Relaxed structures: MnHfF6

In MnHfF6, every F atom was replaced by H, Cl or Br. Each began in the structure of MnHfF6, and the atoms and the lattice relaxed within its symmetry.

MnHfF6 (R-3), spin-polarized, relaxed in r2SCAN:
{"group": "R-3", "cell": {"a": 5.782, "c": 14.221}, "sites": [["F", "18f", 0.0084, 0.5313, 0.2479], ["Hf", "3b", 0, 0, 0.5], ["Mn", "3a", 0, 0, 0]]}

MnHfH6 (R-3m), spin-polarized, unstable to distortion according to a learned potential, relaxed in PBEsol:
{"group": "R-3m", "cell": {"a": 3.963, "c": 11.186}, "sites": [["H", "18h", 0.0355, 0.5177, 0.419], ["Hf", "3b", 0, 0, 0.5], ["Mn", "3a", 0, 0, 0]]}

MnHfH6 (R-3m), spin-polarized, unstable to distortion according to a learned potential, relaxed in r2SCAN+rVV10:
{"group": "R-3m", "cell": {"a": 4.012, "c": 11.176}, "sites": [["H", "18h", 0.0304, 0.5152, 0.4179], ["Hf", "3b", 0, 0, 0.5], ["Mn", "3a", 0, 0, 0]]}

MnHfH6 (R-3m), spin-polarized, unstable to distortion according to a learned potential, relaxed in HSE06:
{"group": "R-3m", "cell": {"a": 4.084, "c": 10.751}, "sites": [["H", "18h", 0.0358, 0.5179, 0.4149], ["Hf", "3b", 0, 0, 0.5], ["Mn", "3a", 0, 0, 0]]}

MnHfH6 (R-3m), spin-polarized, unstable to distortion according to a learned potential, relaxed in HISS:
{"group": "R-3m", "cell": {"a": 4.071, "c": 10.795}, "sites": [["H", "18h", 0.0346, 0.5173, 0.4146], ["Hf", "3b", 0, 0, 0.5], ["Mn", "3a", 0, 0, 0]]}

MnHfCl6 (R-3), spin-polarized, relaxed in PBEsol:
{"group": "R-3", "cell": {"a": 6.213, "c": 16.905}, "sites": [["Cl", "18f", 0.0048, 0.6543, 0.2496], ["Hf", "3b", 0, 0, 0.5], ["Mn", "3a", 0, 0, 0]]}

MnHfCl6 (R-3), spin-polarized, relaxed in r2SCAN+rVV10:
{"group": "R-3", "cell": {"a": 6.182, "c": 17.051}, "sites": [["Cl", "18f", 0.003, 0.6765, 0.5825], ["Hf", "3b", 0, 0, 0.5], ["Mn", "3a", 0, 0, 0]]}

MnHfCl6 (R-3), spin-polarized, relaxed in HSE06:
{"group": "R-3", "cell": {"a": 6.39, "c": 17.198}, "sites": [["Cl", "18f", 0.0087, 0.3619, 0.2486], ["Hf", "3b", 0, 0, 0.5], ["Mn", "3a", 0, 0, 0]]}

MnHfCl6 (R-3), spin-polarized, relaxed in HISS:
{"group": "R-3", "cell": {"a": 6.345, "c": 17.166}, "sites": [["Cl", "18f", 0.0092, 0.3586, 0.2485], ["Hf", "3b", 0, 0, 0.5], ["Mn", "3a", 0, 0, 0]]}

MnHfBr6 (R-3), spin-polarized, relaxed in PBEsol:
{"group": "R-3", "cell": {"a": 6.548, "c": 17.835}, "sites": [["Br", "18f", 0.0044, 0.6611, 0.2498], ["Hf", "3b", 0, 0, 0.5], ["Mn", "3a", 0, 0, 0]]}

MnHfBr6 (R-3), spin-polarized, relaxed in r2SCAN+rVV10:
{"group": "R-3", "cell": {"a": 6.554, "c": 18.011}, "sites": [["Br", "18f", 0, 0.673, 0.5827], ["Hf", "3b", 0, 0, 0.5], ["Mn", "3a", 0, 0, 0]]}

MnHfBr6 (R-3), spin-polarized, relaxed in HSE06:
{"group": "R-3", "cell": {"a": 6.733, "c": 18.167}, "sites": [["Br", "18f", 0.0084, 0.6546, 0.2488], ["Hf", "3b", 0, 0, 0.5], ["Mn", "3a", 0, 0, 0]]}

MnHfBr6 (R-3), spin-polarized, relaxed in HISS:
{"group": "R-3", "cell": {"a": 6.682, "c": 18.123}, "sites": [["Br", "18f", 0.0077, 0.3242, 0.5821], ["Hf", "3b", 0, 0, 0.5], ["Mn", "3a", 0, 0, 0]]}
